Relaxed structures from a DFT study of these cases:
- Mg (P63/mmc)
- pseudomorphic Mg on bare ZrN(100)

They can include metastable forms and reference structures, such as a clean host or a free molecule. Learned potentials proposed many of the starting structures, and made any amorphous part.

Whole layers (MgN8Zr8), relaxed in r2SCAN+rVV10 with the first 4 atoms held:
17
Lattice="2.693 -1.7953 0 1.7953 2.693 0 0 0 38.1" pbc="T T F"
Zr 0 0 2
N 2.244 0.449 2
N 0 0 4.289
Zr 2.244 0.449 4.289
Zr 0 0 6.572
N 2.244 0.449 6.595
N 0 0 8.847
Zr 2.244 0.449 8.886
Zr 0 0 11.15
N 2.244 0.449 11.159
N 0 0 13.447
Zr 2.244 0.449 13.421
Zr 0 0 15.743
N 2.244 0.449 15.75
N 0 0 17.977
Zr 2.244 0.449 18.006
Mg 0 0 20.192

Whole layers (MgN8Zr8), relaxed in r2SCAN+rVV10 with the first 4 atoms held:
17
Lattice="2.693 -1.7953 0 1.7953 2.693 0 0 0 38.1" pbc="T T F"
Zr 0 0 2
N 2.244 0.449 2
N 0 0 4.289
Zr 2.244 0.449 4.289
Zr 0 0 6.581
N 2.244 0.449 6.587
N 0 0 8.847
Zr 2.244 0.449 8.883
Zr 0 0 11.135
N 2.244 0.449 11.182
N 0 0 13.412
Zr 2.244 0.449 13.46
Zr 0 0 15.717
N 2.244 0.449 15.791
N 0 0 17.988
Zr 2.244 0.449 17.989
Mg 2.244 0.449 21.424

Whole layers (MgN8Zr8), relaxed in r2SCAN+rVV10 with the first 4 atoms held:
17
Lattice="2.693 -1.7953 0 1.7953 2.693 0 0 0 38.1" pbc="T T F"
Zr 0 0 2
N 2.244 0.449 2
N 0 0 4.289
Zr 2.244 0.449 4.289
Zr 0 0 6.579
N 2.244 0.449 6.59
N 0 0 8.844
Zr 2.244 0.449 8.886
Zr 0 0 11.136
N 2.244 0.449 11.18
N 0 0 13.419
Zr 2.244 0.449 13.453
Zr 0 0 15.723
N 2.244 0.449 15.774
N 0 0 17.995
Zr 2.244 0.449 17.987
Mg 1.347 -0.898 20.983

Whole layers (MgN8Zr8), relaxed in PBEsol with the first 4 atoms held:
17
Lattice="2.693 -1.7953 0 1.7953 2.693 0 0 0 38.1" pbc="T T F"
Zr 0 0 2
N 2.244 0.449 2
N 0 0 4.289
Zr 2.244 0.449 4.289
Zr 0 0 6.552
N 2.244 0.449 6.57
N 0 0 8.805
Zr 2.244 0.449 8.846
Zr 0 0 11.086
N 2.244 0.449 11.106
N 0 0 13.363
Zr 2.244 0.449 13.353
Zr 0 0 15.644
N 2.244 0.449 15.64
N 0 0 17.896
Zr 2.244 0.449 17.853
Mg 0 0 20.087

Whole layers (MgN8Zr8), relaxed in rev-vdW-DF2 with the first 4 atoms held:
17
Lattice="2.693 -1.7953 0 1.7953 2.693 0 0 0 38.1" pbc="T T F"
Zr 0 0 2
N 2.244 0.449 2
N 0 0 4.289
Zr 2.244 0.449 4.289
Zr 0 0 6.574
N 2.244 0.449 6.595
N 0 0 8.847
Zr 2.244 0.449 8.889
Zr 0 0 11.149
N 2.244 0.449 11.167
N 0 0 13.446
Zr 2.244 0.449 13.432
Zr 0 0 15.746
N 2.244 0.449 15.743
N 0 0 18.012
Zr 2.244 0.449 17.981
Mg 0 0 20.233

Whole layers (MgN8Zr8), relaxed in RPBE with the first 4 atoms held:
17
Lattice="2.693 -1.7953 0 1.7953 2.693 0 0 0 38.1" pbc="T T F"
Zr 0 0 2
N 2.244 0.449 2
N 0 0 4.289
Zr 2.244 0.449 4.289
Zr 0 0 6.608
N 2.244 0.449 6.627
N 0 0 8.912
Zr 2.244 0.449 8.947
Zr 0 0 11.241
N 2.244 0.449 11.254
N 0 0 13.566
Zr 2.244 0.449 13.551
Zr 0 0 15.896
N 2.244 0.449 15.897
N 0 0 18.185
Zr 2.244 0.449 18.167
Mg 0 0 20.462

Whole layers (Mg2N8Zr8), relaxed in r2SCAN+rVV10 with the first 4 atoms held:
18
Lattice="2.693 -1.7953 0 1.7953 2.693 0 0 0 38.1" pbc="T T F"
Zr 0 0 2
N 2.244 0.449 2
N 0 0 4.289
Zr 2.244 0.449 4.289
Zr 0 0 6.58
N 2.244 0.449 6.591
N 0 0 8.844
Zr 2.244 0.449 8.89
Zr 0 0 11.137
N 2.244 0.449 11.183
N 0 0 13.431
Zr 2.244 0.449 13.453
Zr 0 0 15.742
N 2.244 0.449 15.743
N 0 0 18.038
Zr 2.244 0.449 17.966
Mg 0 0 20.238
Mg 2.244 0.449 22.313

Whole layers (Mg2N8Zr8), relaxed in r2SCAN+rVV10 with the first 4 atoms held:
18
Lattice="2.693 -1.7953 0 1.7953 2.693 0 0 0 38.1" pbc="T T F"
Zr 0 0 2
N 2.244 0.449 2
N 0 0 4.289
Zr 2.244 0.449 4.289
Zr 0 0 6.581
N 2.244 0.449 6.59
N 1.795 2.693 8.845
Zr 2.244 0.448 8.888
Zr 1.795 2.692 11.135
N 2.244 0.448 11.185
N 1.795 2.692 13.419
Zr 2.244 0.448 13.458
Zr 1.795 2.693 15.729
N 2.244 0.448 15.782
Zr 2.244 0.448 17.995
N 1.795 2.692 17.999
Mg 1.347 -0.897 20.953
Mg 0.898 1.347 23.084

Whole layers (Mg2N8Zr8), relaxed in PBEsol with the first 4 atoms held:
18
Lattice="2.693 -1.7953 0 1.7953 2.693 0 0 0 38.1" pbc="T T F"
Zr 0 0 2
N 2.244 0.449 2
N 0 0 4.289
Zr 2.244 0.449 4.289
Zr 0 0 6.56
N 2.244 0.449 6.566
N 0 0 8.809
Zr 2.244 0.449 8.846
Zr 0 0 11.083
N 2.244 0.449 11.12
N 0 0 13.357
Zr 2.244 0.449 13.375
Zr 0 0 15.646
N 2.244 0.449 15.648
Zr 2.244 0.449 17.843
N 0 0 17.934
Mg 0 0 20.13
Mg 2.244 0.449 22.247

Whole layers (Mg2N8Zr8), relaxed in rev-vdW-DF2 with the first 4 atoms held:
18
Lattice="2.693 -1.7953 0 1.7953 2.693 0 0 0 38.1" pbc="T T F"
Zr 0 0 2
N 2.244 0.449 2
N 0 0 4.289
Zr 2.244 0.449 4.289
Zr 0 0 6.581
N 2.244 0.449 6.591
N 0 0 8.848
Zr 2.244 0.449 8.89
Zr 0 0 11.142
N 2.244 0.449 11.183
N 0 0 13.437
Zr 2.244 0.449 13.455
Zr 0 0 15.747
N 2.244 0.449 15.747
Zr 2.244 0.449 17.967
N 0 0 18.053
Mg 0 0 20.271
Mg 2.244 0.449 22.425

Whole layers (Mg2N8Zr8), relaxed in RPBE with the first 4 atoms held:
18
Lattice="2.693 -1.7953 0 1.7953 2.693 0 0 0 38.1" pbc="T T F"
Zr 0 0 2
N 2.244 0.449 2
N 0 0 4.289
Zr 2.244 0.449 4.289
Zr 0 0 6.612
N 2.244 0.449 6.626
N 0 0 8.905
Zr 2.244 0.449 8.953
Zr 0 0 11.227
N 2.244 0.449 11.274
N 0 0 13.553
Zr 2.244 0.449 13.573
Zr 0 0 15.893
N 2.244 0.449 15.892
Zr 2.244 0.449 18.139
N 0 0 18.23
Mg 0 0 20.507
Mg 2.244 0.449 22.707

Whole layers (Mg3N8Zr8), relaxed in r2SCAN+rVV10 with the first 4 atoms held:
19
Lattice="2.693 -1.7953 0 1.7953 2.693 0 0 0 38.1" pbc="T T F"
Zr 0 0 2
N 2.244 0.449 2
N 0 0 4.289
Zr 2.244 0.449 4.289
Zr 0 0 6.578
N 2.244 0.449 6.592
N 0.001 -0.001 8.842
Zr 2.245 0.448 8.891
Zr 0.001 -0.001 11.136
N 2.245 0.448 11.18
N 0.001 -0.001 13.431
Zr 2.245 0.448 13.448
Zr 0.001 -0.001 15.738
N 2.246 0.448 15.738
N 0.002 -0.001 18.033
Zr 2.246 0.448 17.965
Mg 0.001 -0.001 20.233
Mg 2.245 0.448 22.29
Mg 0 0 24.425

Whole layers (Mg3N8Zr8), relaxed in PBEsol with the first 4 atoms held:
19
Lattice="2.693 -1.7953 0 1.7953 2.693 0 0 0 38.1" pbc="T T F"
Zr 0 0 2
N 2.244 0.449 2
N 0 0 4.289
Zr 2.244 0.449 4.289
Zr 0 0 6.558
N 2.244 0.449 6.566
N 0 0 8.807
Zr 2.244 0.449 8.846
Zr 0 0 11.082
N 2.244 0.449 11.116
N 0 0 13.357
Zr 2.244 0.449 13.37
Zr 0 0 15.641
N 2.244 0.449 15.643
Zr 2.244 0.449 17.841
N 0 0 17.929
Mg 0 0 20.122
Mg 2.244 0.449 22.213
Mg 0 0 24.368

Whole layers (Mg3N8Zr8), relaxed in rev-vdW-DF2 with the first 4 atoms held:
19
Lattice="2.693 -1.7953 0 1.7953 2.693 0 0 0 38.1" pbc="T T F"
Zr 0 0 2
N 2.244 0.449 2
N 0 0 4.289
Zr 2.244 0.449 4.289
Zr 0 0 6.579
N 2.244 0.449 6.592
N 0 0 8.847
Zr 2.244 0.449 8.89
Zr 0 0 11.142
N 2.244 0.449 11.18
N 0 0 13.437
Zr 2.244 0.449 13.451
Zr 0 0 15.742
N 2.244 0.449 15.742
Zr 2.244 0.449 17.963
N 0 0 18.052
Mg 0 0 20.264
Mg 2.244 0.449 22.371
Mg 0 0 24.565

Whole layers (Mg3N8Zr8), relaxed in RPBE with the first 4 atoms held:
19
Lattice="2.693 -1.7953 0 1.7953 2.693 0 0 0 38.1" pbc="T T F"
Zr 0 0 2
N 2.244 0.449 2
N 0 0 4.289
Zr 2.244 0.449 4.289
Zr 0 0 6.61
N 2.244 0.449 6.627
N 0 0 8.903
Zr 2.244 0.449 8.953
Zr 0 0 11.227
N 2.244 0.449 11.272
N 0 0 13.552
Zr 2.244 0.449 13.569
Zr 0 0 15.889
N 2.244 0.449 15.885
Zr 2.244 0.449 18.134
N 0 0 18.231
Mg 0 0 20.502
Mg 2.244 0.449 22.689
Mg 0 0 24.929
